Relaxed structures: P42/mbc SeO2(100) on P-3m1 Tm2O2S(0001)

2 cells of SeO2(100) on 7 of Tm2O2S(0001), with [01-1] along [5-4-10]; the film is strained by +3.0% and −3.1% in the plane and −0.4% along its normal. The learned potential PET-MAD placed the film on the substrate, for up to three pairs of terminations. DFT then relaxed up to 6 Å on each side of the interface, with the rest of the substrate held and the rest of the film rigid, and the same atoms of each slab alone.

The interface (O122S21Se40Tm42), relaxed in r2SCAN+rVV10:
225
Lattice="-1.8527 9.627 0 -7.4109 -6.418 0 0 0 56" pbc="T T F"
O -7.411 -4.278 7.276
O -5.559 -1.069 7.276
O -1.853 -1.069 7.276
O -7.411 2.14 7.276
O -3.706 2.14 7.276
O -5.559 5.349 7.276
O -1.853 5.349 7.276
Tm -7.412 -2.139 7.898
Tm -3.707 -2.139 7.898
Tm -5.56 1.07 7.898
Tm -1.854 1.07 7.898
Tm -7.412 4.279 7.898
Tm -3.707 4.279 7.898
Tm -1.854 7.488 7.898
S -5.559 -3.208 9.797
S -7.412 0.001 9.797
S -3.707 0.001 9.797
S -0.001 0.001 9.797
S -5.559 3.21 9.797
S -1.854 3.21 9.797
S -3.707 6.419 9.797
Tm -7.413 -4.279 11.686
Tm -5.56 -1.07 11.686
Tm -1.855 -1.07 11.686
Tm -7.413 2.139 11.686
Tm -3.708 2.139 11.686
Tm -5.56 5.348 11.686
Tm -1.855 5.348 11.686
O -7.411 -2.139 12.306
O -3.705 -2.139 12.306
O -5.558 1.07 12.306
O -1.853 1.07 12.306
O -7.411 4.279 12.306
O -3.705 4.279 12.306
O -1.853 7.488 12.306
O -7.411 -4.279 13.979
O -5.558 -1.07 13.979
O -1.853 -1.07 13.979
O -7.411 2.139 13.979
O -3.705 2.139 13.979
O -5.558 5.348 13.979
O -1.853 5.348 13.979
Tm -7.411 -2.139 14.544
Tm -3.705 -2.139 14.544
Tm -5.558 1.07 14.544
Tm -1.853 1.07 14.544
Tm -7.411 4.279 14.544
Tm -3.705 4.279 14.544
Tm -1.853 7.488 14.544
S -5.558 -3.209 16.38
S -7.411 0 16.38
S -3.705 0 16.38
S 0 0 16.38
S -5.558 3.209 16.38
S -1.853 3.209 16.38
S -3.705 6.418 16.38
Tm -7.411 -4.279 18.215
Tm -5.558 -1.07 18.215
Tm -1.853 -1.07 18.215
Tm -7.411 2.139 18.215
Tm -3.705 2.139 18.215
Tm -5.558 5.348 18.215
Tm -1.853 5.348 18.215
O -7.411 -2.139 18.78
O -3.705 -2.139 18.78
O -5.558 1.07 18.78
O -1.853 1.07 18.78
O -7.411 4.279 18.78
O -3.705 4.279 18.78
O -1.853 7.488 18.78
O -7.414 -4.284 20.449
O -5.548 -1.067 20.442
O -3.704 2.139 20.448
O -5.563 5.345 20.442
O -1.844 -1.072 20.452
O -7.425 2.146 20.456
O -1.861 5.337 20.453
Tm -7.405 -2.135 21.006
Tm -3.698 -2.138 21.007
Tm -5.563 1.071 21.017
Tm -1.855 1.066 21.009
Tm -7.413 4.282 21.011
Tm -3.717 4.271 21.012
Tm -1.852 7.475 21.021
S -5.549 -3.183 22.803
S -7.406 -0.011 22.811
S -5.592 3.221 22.843
S -3.72 6.366 22.831
S -3.663 0.028 22.86
S -0.047 0.023 22.923
S -1.845 3.146 22.882
Tm -7.238 -4.173 24.592
Tm -5.562 -1.016 24.623
Tm -3.851 2.198 24.624
Tm -1.817 -1.278 24.677
Tm -1.821 5.264 24.693
Tm -7.458 2.148 24.767
Tm -5.516 5.391 24.827
O -1.837 7.33 25.096
O -3.775 -2.065 25.163
O -3.674 4.222 25.223
O -7.381 4.421 25.177
O -7.341 -2.149 25.276
O -5.578 1.088 25.257
O -2.085 1.064 25.792
O -1.661 -1.181 26.948
O -8.002 2.628 26.865
O -5.229 5.702 27.09
Se -2.446 0.202 27.337
O -2.697 5.419 27.838
O -8.002 0.273 27.94
O -4.242 3.459 28.207
O -6.04 1.689 28.314
Se -7.801 2.053 28.355
Se -4.386 5.258 28.402
O -1.18 0.809 28.469
Se -5.916 -4.068 28.788
O -6.911 4.155 28.931
O -7.922 -2.011 29.104
Se -1.428 5.736 29.153
Se -4.995 2.486 29.524
O -3.034 -1.315 29.622
O -3.851 1.315 29.573
O -4.897 -3.156 29.818
Se -4.645 -1.224 29.87
Se -1.488 2.048 29.852
O -7.105 -4.403 30.081
O -7.019 0.814 30.636
O -3.257 4.047 30.676
O -1.65 1.397 31.335
O -4.935 -1.162 31.518
Se -7.211 1.067 32.231
O -7.125 2.863 32.204
O -5.297 4.493 32.213
O -3.433 6.083 32.206
O -1.594 7.695 32.224
Se -3.515 4.304 32.273
O -8.273 -1.497 32.486
O -4.552 1.761 32.565
Se -7.197 -2.687 32.766
Se -3.491 0.522 32.766
Se -6.275 3.738 33.515
Se -2.57 6.947 33.515
O -5.515 -4.681 33.736
O -1.81 -1.472 33.736
Se -4.443 -2.129 34.078
O -6.229 -1.934 34.077
O -4.353 -0.343 34.086
Se -0.738 1.08 34.078
O -2.524 1.275 34.077
O -0.647 2.866 34.086
O -7.929 1.894 34.687
O -4.224 5.103 34.687
O -4.223 -2.373 35.688
O -0.517 0.836 35.688
O -7.796 -0.128 36.286
O -5.926 1.462 36.293
Se -7.713 1.658 36.298
O -4.091 3.081 36.286
O -2.22 4.671 36.293
Se -4.008 4.867 36.298
O -6.634 4.206 36.634
O -2.929 7.415 36.634
Se -5.876 -4.216 36.858
Se -2.171 -1.007 36.858
Se -4.96 2.214 37.602
Se -1.255 5.423 37.602
O -7.571 -2.199 37.823
O -3.865 1.01 37.823
O -6.845 -4.976 38.164
O -5.008 -3.347 38.175
O -3.14 -1.767 38.164
Se -4.925 -1.56 38.153
O -1.302 -0.138 38.175
Se -1.22 1.649 38.153
O -6.998 0.839 38.816
O -3.293 4.048 38.816
O -5.142 -1.319 39.763
O -1.437 1.89 39.763
Se -7.219 1.08 40.426
O -7.147 2.867 40.409
Se -3.514 4.289 40.426
O -5.301 4.486 40.413
O -3.442 6.076 40.409
O -1.596 7.695 40.413
O -8.289 -1.48 40.75
O -4.584 1.729 40.75
Se -7.197 -2.687 40.974
Se -3.491 0.522 40.974
Se -6.275 3.738 41.724
Se -2.57 6.947 41.724
O -5.515 -4.681 41.944
O -1.81 -1.472 41.944
Se -4.457 -2.116 42.319
O -6.246 -1.892 42.261
O -4.353 -0.325 42.308
Se -0.751 1.093 42.319
O -2.54 1.317 42.261
O -0.648 2.884 42.308
O -7.848 1.902 43.004
O -4.143 5.111 43.004
O -4.294 -2.361 43.92
O -0.589 0.848 43.92
O -8.069 -0.122 44.553
Se -7.903 1.688 44.611
O -4.363 3.087 44.553
Se -4.197 4.896 44.611
O -6.849 4.083 44.907
O -3.144 7.292 44.907
O -6.159 1.283 45.023
O -2.453 4.492 45.023
Se -5.971 -4.263 45.297
Se -2.266 -1.054 45.297
Se -5.038 2.25 45.998
Se -1.333 5.459 45.998
O -7.645 -2.128 46.222
O -3.94 1.081 46.222
O -4.869 -3.491 46.426
O -1.163 -0.282 46.426
O -6.848 -4.966 46.671
O -3.143 -1.757 46.671
Se -4.964 -1.647 46.698
Se -1.259 1.562 46.698
O -5.234 -1.51 48.258
O -1.529 1.699 48.258
